Relaxed structures from a DFT study of these cases:
- an O vacancy near the interface of amorphous Al2O3 on amorphous In3GaZn2O8
- an O vacancy with added 2 H near the interface of amorphous Al2O3 on amorphous In3GaZn2O8

They can include metastable forms and reference structures, such as a clean host or a free molecule. Learned potentials proposed many of the starting structures, and made any amorphous part.

A periodic cell (Al52Ga10H2In30O157Zn20, charge +4), relaxed in HSE06:
271
Lattice="11 0 0 0 11 0 0 0 26.1985" pbc="T T T"
O 0.346 10.078 0.21
In 8.301 3.487 0.313
O 7.517 9.422 0.271
In 2.554 3.761 0.588
O 5.558 7.104 0.598
Zn 6.864 0.174 0.814
Zn 3.558 0.361 0.765
O 9.258 5.14 1.044
Ga 5.741 5.225 1.038
In 3.51 7.449 1.111
In 9.383 9.127 1.086
O 5.963 3.184 1.152
O 1.363 7.715 1.197
O 3.857 5.204 1.412
In 0.104 6.034 1.383
Zn 0.053 2.509 1.548
O 9.193 2.279 1.721
O 3.274 9.683 1.751
O 3.295 2.07 1.913
Zn 1.331 9.716 1.939
O 1.042 4.039 2.285
O 9.453 7.503 2.415
O 5.826 0.139 2.478
O 0.849 0.842 2.526
O 8.834 10.535 2.574
Zn 8.454 5.76 2.68
In 5.327 2.151 2.786
O 6.529 5.627 2.765
O 4.017 7.247 3.193
Ga 10.319 0.173 3.43
Ga 2.312 1.574 3.429
Zn 4.058 5.147 3.375
Zn 8.877 2.787 3.515
O 0.211 9.492 3.618
In 4.289 9.535 3.55
O 0.563 6.543 3.715
O 7.157 2.036 3.936
O 9.476 4.547 4.107
Ga 10.189 7.783 4.095
In 7.262 10.751 4.118
O 4.657 3.506 4.246
O 3.497 0.416 4.3
In 0.636 4.469 4.327
Zn 2.354 7.128 4.258
O 6.123 8.997 4.255
In 6.297 6.939 4.483
O 10.025 1.525 4.602
O 1.729 2.6 4.862
O 2.616 5.291 4.856
O 8.465 7.164 4.983
O 2.959 8.737 5.188
Zn 1.181 9.497 5.312
In 6.357 2.911 5.628
O 8.757 10.242 5.609
O 6.753 5.023 5.676
O 10.767 8.184 5.909
Zn 4.317 0.593 6.024
O 6.346 0.593 5.968
In 3.232 3.787 6.029
In 8.837 5.14 6.021
O 5.249 7.091 6.338
In 9.132 1.124 6.445
Zn 1.242 1.508 6.472
O 0.063 4.832 6.548
O 4.61 2.426 6.723
In 8.733 8.463 6.717
O 8.188 3.064 6.796
O 1.372 10.632 6.809
Zn 0.319 6.703 7.054
In 3.889 8.375 7.069
Zn 5.788 5.523 7.291
O 10.695 1.722 7.599
O 2.158 2.882 7.615
O 9.276 6.549 7.62
O 4.324 10.395 7.635
O 1.791 7.863 7.85
O 7.198 8.944 8.042
In 6.427 10.923 7.954
O 4.152 4.797 8.135
Ga 0.956 9.57 8.191
In 0.197 3.56 8.272
O 8.316 0.713 8.395
In 3.959 2.682 8.77
In 7.756 2.884 8.892
O 6.828 4.916 8.942
O 10.23 9.383 8.901
O 5.93 1.828 9.028
Zn 8.607 5.731 9.243
O 4.382 8.173 9.298
O 9.492 3.968 9.618
Zn 2.358 7.648 9.74
O 1.854 9.808 9.809
In 3.94 10.239 9.804
In 6.559 8.333 9.877
In 9.443 0.16 10.012
O 1.406 3.817 10.035
In 4.916 5.296 10.013
O 3.339 1.211 10.198
O 6.006 10.359 10.278
O 8.52 7.359 10.403
Ga 10.179 8.208 10.38
O 10.9 1.495 10.526
H 1.066 3.012 10.46
O 0.555 7.027 10.494
Zn 1.526 0.536 10.717
O 4.476 3.464 10.772
Zn 6.196 1.315 10.913
O 8.101 1.756 10.913
O 3.204 6.347 10.985
O 6.037 6.636 11.139
In 1.408 5.361 11.406
O 9.99 9.587 11.635
In 9.705 2.796 11.708
Ga 3.484 2.414 11.896
Zn 7.765 6.75 12.133
O 3.554 9.571 12.119
In 4.471 7.62 12.171
O 2.021 1.399 12.414
O 10.942 4.303 12.567
O 5.079 1.458 12.668
O 6.139 8.739 12.693
O 8.264 4.854 12.805
O 2.667 4.079 12.874
H 9.216 4.979 12.987
Zn 5.186 10.448 12.954
O 9.992 1.427 13.371
Ga 9.924 8.965 13.391
O 8.574 7.712 13.56
Ga 0.784 1.155 13.737
In 2.288 9.08 13.693
Al 1.154 3.979 13.835
O 0.485 7.99 13.844
O 5.53 4.109 13.948
O 3.48 7.208 13.93
Zn 3.82 5.159 14.076
Ga 5.757 2.238 14.234
Al 7.263 4.373 14.22
O 7.579 2.64 14.496
In 7.033 8.693 14.575
O 1.198 10.62 14.56
O 6.209 10.621 14.655
O 1.044 2.595 14.803
O 1.23 5.333 14.868
O 9.352 9.942 14.89
In 9.011 1.173 15.242
Al 0.604 6.91 15.28
O 7.288 5.682 15.396
O 3.111 9.297 15.616
O 5.16 1.71 15.907
O 5.608 7.679 15.914
O 4.004 5.755 15.965
Al 3.636 7.598 15.974
O 10.057 7.203 16.079
Al 6.007 0.17 16.315
Al 1.839 10.387 16.296
O 2.875 3.495 16.404
Al 5.719 5.826 16.427
O 1.914 7.045 16.425
Al 9.751 8.988 16.367
O 10.3 2.057 16.645
Al 1.206 2.569 16.628
Al 2.196 5.165 16.613
Al 8.46 6.492 16.584
O 8.033 8.367 16.656
O 7.722 0.375 16.761
O 2.014 1.021 16.868
Al 4.402 2.923 17.035
O 0.283 9.651 16.965
O 0.52 4.224 17.179
O 5.698 4.186 17.257
O 8.815 4.994 17.426
O 5.412 9.877 17.36
Al 9.795 3.512 17.529
Al 6.402 8.323 17.504
O 6.806 6.448 17.828
O 8.01 2.744 17.891
O 3.974 7.722 17.911
Al 7.253 4.274 18.14
O 2.568 10.143 18.172
Al 7.881 1.101 18.394
O 2.493 5.276 18.389
Al 4.087 9.387 18.439
O 4.171 1.951 18.457
Al 2.486 1.031 18.732
Al 0.82 9.546 18.711
O 1.361 2.485 18.763
Al 2.713 6.91 18.917
Al 1.11 4.326 19.091
O 6.426 0.507 19.196
O 1.328 7.936 19.194
O 6.748 8.512 19.235
O 10.111 3.402 19.306
O 10.138 9.023 19.28
O 9.323 0.762 19.354
O 0.002 5.667 19.509
O 0.803 0.146 19.57
Al 10.853 1.773 19.591
Al 7.197 6.784 19.696
O 7.459 4.728 19.843
Al 10.671 7.372 19.938
Al 5.029 1.475 19.979
O 8.907 6.769 19.972
Al 9.404 4.988 20.055
O 4.504 9.329 20.187
Al 9.46 10.26 20.303
O 3.337 0.787 20.389
Al 6.344 9.938 20.372
O 3.436 6.73 20.518
O 5.909 6.359 20.838
O 5.875 2.801 20.931
O 1.863 4.23 20.851
O 7.952 10.137 21.104
O 0.434 1.85 21.291
Al 6.062 4.61 21.324
Al 4.796 7.713 21.32
O 5.538 0.331 21.432
Al 0.929 0.14 21.51
Al 3.748 10.411 21.541
Al 2.923 5.45 21.604
O 2.038 9.773 21.568
O 0.105 7.389 21.653
O 9.726 4.659 21.751
O 10.391 10.352 21.764
O 6.155 8.734 21.962
Al 1.382 3.052 22.078
O 4.339 4.535 22.192
Al 6.424 1.675 22.276
Al 1.669 8.111 22.41
Al 0.117 5.733 22.581
O 3.607 8.258 22.583
O 8.109 2.138 22.694
Al 7.547 9.475 22.695
O 7.128 4.762 22.813
O 1.901 6.278 22.761
Al 8.69 3.867 22.936
O 2.763 2.359 22.983
O 0.671 4.034 23.289
O 3.935 10.868 23.336
O 0.983 0.375 23.452
Al 4.117 3.365 23.512
O 8.978 8.829 23.505
Al 10.443 9.942 23.467
O 7.022 10.971 23.638
O 5.555 2.336 23.686
Al 2.612 0.839 23.902
O 0.73 8.753 23.889
O 10.089 5.908 23.998
O 5.016 6.412 24.03
Al 8.355 1.225 24.243
Al 6.543 5.704 24.227
Al 4.116 7.854 24.213
Al 5.367 10.741 24.378
Al 9.289 7.338 24.494
O 9.784 0.254 24.579
O 9.276 3.441 24.567
O 7.569 7.041 24.841
O 5.365 9.036 24.815
Al 10.982 4.008 24.893
O 3.996 3.371 25.286
Al 0.466 0.654 25.36
O 2.807 8.011 25.369
O 2.286 0.693 25.579
Al 5.666 2.566 25.598
O 6.571 4.551 25.569
O 7.423 1.737 25.663
Al 1.012 8.401 25.655
O 5.154 0.724 25.845
O 0.36 2.401 25.798
Al 6.538 8.143 25.806
O 10.249 7.791 25.895
O 1.03 4.969 25.966

A periodic cell (Al52Ga10H2In30O157Zn20, charge +3, net moment 1 μB), relaxed in HSE06:
271
Lattice="11 0 0 0 11 0 0 0 26.1985" pbc="T T T"
O 0.315 10.024 0.2
O 7.523 9.447 0.262
In 8.221 3.497 0.429
O 5.508 7.141 0.573
In 2.568 3.761 0.66
Zn 6.91 0.213 0.811
Zn 3.583 0.348 0.776
O 9.214 5.16 1.019
Ga 5.727 5.274 1.046
In 3.459 7.456 1.099
O 1.313 7.684 1.142
In 9.369 9.077 1.096
O 5.985 3.193 1.162
O 3.858 5.216 1.423
In 0.082 5.994 1.422
Zn 0.053 2.433 1.623
O 9.185 2.249 1.737
O 3.261 9.673 1.742
O 3.301 2.051 1.914
Zn 1.325 9.689 1.943
O 1.026 4.008 2.277
O 9.456 7.477 2.419
O 5.857 0.137 2.453
O 0.863 0.797 2.561
O 8.855 10.498 2.59
Zn 8.448 5.729 2.717
In 5.344 2.136 2.807
O 6.507 5.672 2.765
O 3.954 7.278 3.149
Zn 4.144 5.197 3.412
Ga 10.329 0.107 3.493
Ga 2.346 1.53 3.45
Zn 8.891 2.732 3.56
O 0.58 6.53 3.642
O 0.242 9.448 3.624
In 4.29 9.477 3.551
O 7.163 1.99 3.964
O 9.441 4.523 4.035
Ga 10.205 7.753 4.119
O 4.715 3.525 4.23
O 6.142 8.965 4.23
In 7.271 10.722 4.154
O 3.571 0.394 4.279
In 0.646 4.474 4.327
Zn 2.344 7.125 4.278
O 10.039 1.481 4.635
In 6.417 6.935 4.58
O 1.768 2.592 4.844
O 2.672 5.296 4.835
O 8.533 7.163 5.022
O 2.989 8.724 5.207
Zn 1.213 9.483 5.343
In 6.364 2.91 5.646
O 8.803 10.193 5.617
O 6.85 5.021 5.7
O 10.832 8.15 5.907
Zn 4.362 0.543 6.035
O 6.401 0.553 6.032
In 8.958 5.062 6.049
In 3.187 3.811 6.074
O 0.09 4.869 6.33
Zn 1.183 1.572 6.444
O 5.255 7.04 6.35
In 9.107 1.068 6.489
O 4.577 2.408 6.652
O 8.176 3.009 6.803
In 8.845 8.45 6.825
O 1.335 10.665 6.807
Zn 0.399 6.624 7.034
In 3.92 8.347 7.106
Zn 5.87 5.502 7.323
O 10.663 1.782 7.556
O 9.365 6.508 7.647
O 4.338 10.371 7.637
O 2.141 2.862 7.667
O 1.823 7.849 7.834
In 6.447 10.866 8.047
O 4.224 4.743 8.139
O 7.226 8.869 8.082
Ga 0.953 9.553 8.173
O 8.347 0.668 8.471
In 3.996 2.636 8.705
O 10.212 9.323 8.827
In 7.816 2.848 8.903
O 5.946 1.829 8.995
In 0.379 3.013 8.959
O 6.897 4.866 8.957
Zn 8.687 5.683 9.238
O 4.379 8.164 9.31
O 9.567 3.951 9.736
Zn 2.397 7.649 9.734
O 1.845 9.784 9.796
In 3.948 10.248 9.835
In 4.953 5.219 10.045
In 6.59 8.298 9.961
O 3.246 1.215 10.077
In 9.289 0.189 10.229
O 6.024 10.326 10.243
O 1.835 3.671 10.298
Ga 10.17 8.192 10.309
O 8.554 7.29 10.429
O 10.836 1.493 10.48
O 0.584 7.066 10.48
Zn 1.457 0.492 10.679
O 4.613 3.354 10.849
O 8.023 1.843 10.947
Zn 6.015 1.749 10.983
O 3.233 6.312 10.981
O 6.062 6.566 11.154
In 1.375 5.367 11.33
Ga 2.988 2.713 11.529
O 9.941 9.567 11.607
In 9.456 3.073 11.867
Zn 7.926 6.426 12.107
In 4.477 7.587 12.14
O 3.576 9.534 12.076
O 2.004 1.357 12.354
O 10.998 4.345 12.543
O 6.164 8.717 12.594
O 5.234 1.343 12.716
O 8.106 4.596 12.668
Zn 5.35 10.454 12.809
O 2.663 4.145 12.884
O 9.945 1.455 13.329
Ga 9.908 8.885 13.352
O 8.583 7.61 13.527
Ga 0.744 1.184 13.643
In 2.325 9.144 13.657
Al 1.151 4.023 13.81
O 0.521 8.008 13.841
Zn 3.853 5.149 14.041
O 3.511 7.228 13.954
O 5.507 4.08 14.091
Ga 5.716 2.198 14.23
Al 7.285 4.297 14.164
In 7.012 8.577 14.483
O 1.196 10.668 14.528
O 7.546 2.574 14.564
O 1.043 2.606 14.747
O 6.264 10.48 14.674
H 9.661 4.334 14.761
O 9.363 9.893 14.846
O 1.262 5.318 14.921
In 8.991 1.129 15.188
Al 0.648 6.916 15.257
O 7.312 5.619 15.386
O 3.077 9.294 15.626
O 5.155 1.619 15.92
Al 3.634 7.587 15.935
O 5.611 7.616 15.896
O 3.982 5.732 15.971
O 10.101 7.171 16.084
Al 6.046 0.097 16.282
Al 9.741 8.964 16.323
Al 1.801 10.4 16.25
O 2.869 3.456 16.429
Al 5.713 5.756 16.367
Al 1.195 2.552 16.541
Al 8.482 6.454 16.507
O 1.919 7.039 16.458
O 10.303 2.033 16.609
Al 2.253 5.154 16.59
O 8.047 8.293 16.644
O 7.753 0.347 16.769
O 1.977 1.014 16.887
Al 4.408 2.851 17.013
O 0.261 9.65 16.954
O 5.681 4.135 17.238
O 0.52 4.184 17.206
O 5.429 9.833 17.353
Al 9.77 3.461 17.498
O 8.865 5.022 17.48
Al 6.403 8.271 17.47
O 6.775 6.374 17.826
O 8.02 2.771 17.878
O 3.962 7.713 17.908
Al 7.228 4.304 18.105
O 2.558 10.142 18.195
H 10.784 5.81 18.296
Al 7.867 1.115 18.369
O 2.477 5.268 18.4
Al 4.085 9.38 18.408
O 4.161 1.935 18.474
Al 2.496 1.017 18.735
Al 0.806 9.561 18.69
O 1.386 2.453 18.84
Al 2.687 6.925 18.891
Al 1.168 4.226 19.07
O 6.42 0.517 19.174
O 10.957 5.725 19.247
O 1.263 7.925 19.171
O 6.746 8.483 19.211
O 10.146 3.425 19.287
O 10.096 9.061 19.28
O 9.306 0.815 19.358
O 0.765 0.134 19.586
Al 10.852 1.772 19.609
Al 7.164 6.768 19.675
O 7.443 4.705 19.832
O 8.899 6.735 19.949
Al 5.029 1.479 20.002
Al 9.297 4.929 20.006
Al 10.595 7.465 19.951
O 4.495 9.326 20.164
Al 6.33 9.938 20.333
Al 9.444 10.318 20.299
O 3.307 0.797 20.413
O 3.372 6.751 20.523
O 5.868 6.337 20.811
O 1.729 4.313 20.879
O 5.871 2.796 20.965
O 7.932 10.157 21.075
O 0.41 1.847 21.313
Al 4.78 7.717 21.303
O 5.529 0.329 21.404
Al 6.035 4.594 21.352
Al 0.927 0.132 21.516
O 2.025 9.753 21.548
Al 3.745 10.415 21.527
O 9.796 4.643 21.644
Al 2.88 5.483 21.63
O 0.109 7.326 21.606
O 10.376 10.351 21.759
O 6.147 8.731 21.933
Al 1.316 3.073 22.104
O 4.283 4.534 22.182
Al 6.472 1.647 22.332
Al 1.661 8.116 22.409
Al 0.072 5.721 22.589
O 3.591 8.259 22.573
O 8.127 2.287 22.704
Al 7.495 9.549 22.681
O 7.124 4.846 22.815
O 1.85 6.276 22.816
O 2.705 2.4 23.013
Al 8.766 4.1 23.009
O 0.582 4.03 23.339
O 3.927 10.893 23.31
O 0.989 0.36 23.439
Al 4.089 3.379 23.529
O 8.917 8.871 23.488
Al 10.389 9.962 23.465
O 6.965 0.063 23.553
O 5.534 2.372 23.688
O 9.74 5.858 23.778
Al 2.605 0.846 23.899
O 0.671 8.74 23.852
O 4.95 6.413 24.004
Al 6.487 5.744 24.237
Al 4.099 7.882 24.212
Al 8.536 1.528 24.282
Al 9.182 7.354 24.445
Al 5.363 10.791 24.36
O 9.794 0.306 24.566
O 9.303 3.34 24.61
O 7.487 7.091 24.844
O 5.347 9.076 24.794
Al 0.035 3.801 24.986
O 3.968 3.373 25.305
O 2.769 8.024 25.337
Al 0.489 0.567 25.381
O 2.302 0.604 25.568
Al 5.656 2.582 25.598
O 6.54 4.586 25.571
Al 0.966 8.367 25.627
O 7.427 1.778 25.657
O 5.156 0.751 25.837
O 10.204 7.745 25.813
Al 6.499 8.2 25.823
O 0.396 2.286 25.862
O 0.986 4.906 25.969

A periodic cell (Al52Ga10H2In30O157Zn20, charge +2), relaxed in HSE06:
271
Lattice="11 0 0 0 11 0 0 0 26.1985" pbc="T T T"
O 0.32 10.031 0.196
O 7.526 9.447 0.259
In 8.232 3.492 0.417
O 5.523 7.15 0.597
In 2.572 3.758 0.66
Zn 6.907 0.211 0.804
Zn 3.58 0.345 0.766
O 9.223 5.152 1.022
Ga 5.735 5.276 1.05
In 3.463 7.454 1.095
O 1.314 7.688 1.137
In 9.373 9.076 1.093
O 5.982 3.186 1.16
O 3.864 5.215 1.424
In 0.087 5.995 1.416
Zn 0.057 2.416 1.622
O 9.187 2.242 1.73
O 3.267 9.675 1.738
O 3.307 2.043 1.912
Zn 1.329 9.69 1.938
O 1.037 3.988 2.272
O 9.462 7.47 2.413
O 5.867 0.125 2.452
O 0.872 0.787 2.571
O 8.866 10.489 2.592
Zn 8.458 5.716 2.72
In 5.348 2.125 2.805
O 6.516 5.665 2.77
O 3.952 7.277 3.143
Zn 4.159 5.195 3.418
Ga 10.336 0.091 3.504
Ga 2.36 1.524 3.453
In 4.302 9.471 3.543
Zn 8.896 2.717 3.555
O 0.594 6.514 3.621
O 0.253 9.436 3.621
O 7.167 1.977 3.96
O 9.451 4.508 4.033
Ga 10.219 7.735 4.112
O 4.728 3.519 4.227
O 6.153 8.957 4.232
In 7.286 10.711 4.157
O 3.595 0.393 4.277
In 0.662 4.46 4.317
Zn 2.352 7.117 4.28
O 10.035 1.47 4.633
In 6.445 6.929 4.588
O 1.785 2.585 4.844
O 2.686 5.286 4.837
O 8.556 7.151 5.019
O 2.998 8.726 5.198
Zn 1.221 9.477 5.343
In 6.369 2.906 5.639
O 8.834 10.177 5.609
O 6.872 5.012 5.697
O 10.863 8.117 5.89
Zn 4.387 0.533 6.038
O 6.435 0.543 6.042
In 3.189 3.814 6.101
In 8.979 5.035 6.054
O 0.115 4.859 6.311
O 5.238 7.001 6.321
Zn 1.186 1.567 6.441
In 9.103 1.048 6.497
O 4.59 2.397 6.649
O 8.162 2.988 6.81
In 8.901 8.436 6.837
O 1.31 10.659 6.81
Zn 0.422 6.6 7.039
In 3.936 8.336 7.091
Zn 5.875 5.484 7.315
O 10.645 1.866 7.491
O 9.379 6.466 7.646
O 4.359 10.362 7.634
O 2.152 2.828 7.676
O 1.849 7.819 7.814
O 7.222 8.832 8.011
O 4.221 4.717 8.122
In 6.47 10.842 8.056
Ga 0.969 9.513 8.163
O 8.374 0.638 8.503
In 4.001 2.599 8.707
O 10.224 9.223 8.744
In 7.816 2.828 8.909
O 6.887 4.853 8.95
O 5.954 1.797 9.013
In 0.373 2.969 8.984
Zn 8.69 5.65 9.245
O 4.391 8.129 9.25
O 9.552 3.918 9.748
Zn 2.413 7.633 9.731
O 1.866 9.738 9.784
In 6.588 8.227 9.871
In 3.982 10.21 9.855
In 4.93 5.213 10.036
O 3.264 1.173 10.072
O 6.073 10.241 10.234
In 9.236 0.201 10.327
O 1.831 3.659 10.291
Ga 10.167 8.164 10.271
O 10.858 1.417 10.424
O 0.584 7.039 10.441
O 8.549 7.267 10.411
Zn 1.478 0.45 10.663
O 4.589 3.344 10.837
Zn 5.992 1.787 11.004
O 8.003 1.853 10.975
O 3.246 6.314 10.987
O 6.052 6.571 11.117
In 1.385 5.364 11.329
Ga 2.966 2.711 11.541
O 9.917 9.537 11.573
In 9.387 3.134 11.916
O 3.645 9.501 12.045
Zn 7.899 6.476 12.128
In 4.521 7.548 12.203
O 2 1.335 12.338
O 10.968 4.376 12.518
O 7.976 4.602 12.577
O 5.218 1.275 12.689
O 6.218 8.631 12.711
Zn 5.451 10.395 12.817
O 2.616 4.139 12.874
O 9.94 1.474 13.293
Ga 9.94 8.868 13.342
Ga 0.736 1.199 13.633
O 8.647 7.558 13.573
In 2.386 9.192 13.645
Al 1.088 4.056 13.813
O 0.59 8.034 13.76
O 5.439 3.998 14.015
O 3.498 7.241 13.974
Al 7.208 4.267 14.102
Zn 3.816 5.101 14.093
Ga 5.693 2.132 14.212
O 7.522 2.55 14.483
O 1.223 10.691 14.513
In 7.09 8.582 14.601
O 1.015 2.627 14.734
O 6.308 10.516 14.67
O 9.42 9.918 14.799
H 9.568 4.749 14.877
O 1.331 5.355 14.897
In 8.981 1.147 15.17
Al 0.725 6.968 15.195
O 7.212 5.603 15.311
O 3.088 9.322 15.629
Al 8.928 5.886 15.832
O 5.128 1.606 15.912
O 5.607 7.644 15.94
O 3.992 5.75 15.985
O 10.14 7.21 15.965
Al 3.656 7.612 15.959
Al 1.794 10.415 16.246
Al 6.055 0.102 16.288
Al 9.712 8.961 16.309
O 2.864 3.474 16.42
Al 5.725 5.82 16.42
Al 1.177 2.575 16.529
O 1.926 7.07 16.457
O 10.288 2.046 16.612
Al 2.26 5.18 16.591
O 8.015 8.54 16.608
O 7.738 0.449 16.762
O 1.956 1.034 16.878
O 0.253 9.653 16.942
Al 4.418 2.874 16.991
O 5.691 4.139 17.206
O 0.51 4.206 17.189
O 8.855 5.06 17.41
O 5.447 9.848 17.373
Al 9.743 3.482 17.485
Al 6.494 8.275 17.484
O 8.009 2.844 17.914
O 6.629 6.372 17.94
O 3.915 7.741 17.915
Al 7.225 4.415 18.084
O 2.557 10.171 18.197
H 10.686 5.847 18.292
Al 7.86 1.182 18.367
O 2.45 5.291 18.403
Al 4.09 9.397 18.395
O 4.157 1.962 18.461
Al 2.497 1.044 18.714
Al 0.79 9.578 18.677
O 1.383 2.475 18.838
Al 2.66 6.951 18.889
Al 1.128 4.252 19.049
O 6.425 0.559 19.184
O 10.916 5.762 19.231
O 1.242 7.951 19.185
O 6.773 8.522 19.24
O 10.158 3.464 19.281
O 10.081 9.086 19.284
O 9.297 0.855 19.36
O 0.752 0.149 19.583
Al 10.851 1.797 19.599
Al 7.152 6.791 19.678
O 7.449 4.724 19.848
Al 5.027 1.514 19.985
Al 9.286 4.957 20.032
O 8.881 6.757 20.024
Al 10.568 7.491 19.959
O 4.497 9.355 20.163
Al 6.337 9.973 20.324
Al 9.436 10.351 20.29
O 3.302 0.831 20.404
O 3.363 6.775 20.517
O 5.871 6.368 20.849
O 1.71 4.341 20.875
O 5.861 2.826 20.967
O 7.931 10.205 21.088
O 0.41 1.861 21.31
Al 6.047 4.623 21.342
Al 4.776 7.75 21.287
O 5.522 0.362 21.405
Al 0.927 0.144 21.497
Al 3.752 10.456 21.51
Al 2.877 5.501 21.619
O 0.118 7.334 21.608
O 2.039 9.775 21.557
O 9.804 4.636 21.658
O 10.378 10.362 21.751
O 6.133 8.77 21.948
Al 1.318 3.089 22.093
O 4.279 4.556 22.184
Al 6.46 1.678 22.317
Al 1.669 8.123 22.402
Al 0.08 5.726 22.589
O 3.59 8.244 22.58
O 8.121 2.291 22.701
Al 7.498 9.565 22.676
O 7.127 4.848 22.824
O 1.853 6.281 22.821
O 2.708 2.409 23.004
Al 8.765 4.092 23.011
O 0.593 4.033 23.345
O 3.929 10.901 23.306
O 0.984 0.372 23.439
Al 4.087 3.397 23.524
O 8.92 8.877 23.48
Al 10.394 9.968 23.453
O 6.977 0.076 23.569
O 5.534 2.388 23.689
O 9.754 5.866 23.785
O 0.677 8.749 23.849
Al 2.605 0.854 23.888
O 4.946 6.401 24.065
Al 6.494 5.744 24.244
Al 4.099 7.877 24.213
Al 8.505 1.496 24.268
Al 9.186 7.362 24.436
Al 5.364 10.789 24.353
O 9.789 0.303 24.562
O 9.302 3.339 24.61
O 7.492 7.096 24.843
O 5.344 9.078 24.799
Al 0.034 3.802 24.984
O 3.968 3.377 25.304
O 2.771 8.032 25.341
Al 0.488 0.572 25.366
O 2.304 0.612 25.559
Al 5.653 2.581 25.597
O 6.555 4.59 25.583
Al 0.968 8.376 25.622
O 7.423 1.775 25.657
O 5.155 0.75 25.832
O 10.206 7.753 25.808
Al 6.499 8.2 25.822
O 0.395 2.286 25.861
O 0.988 4.904 25.972
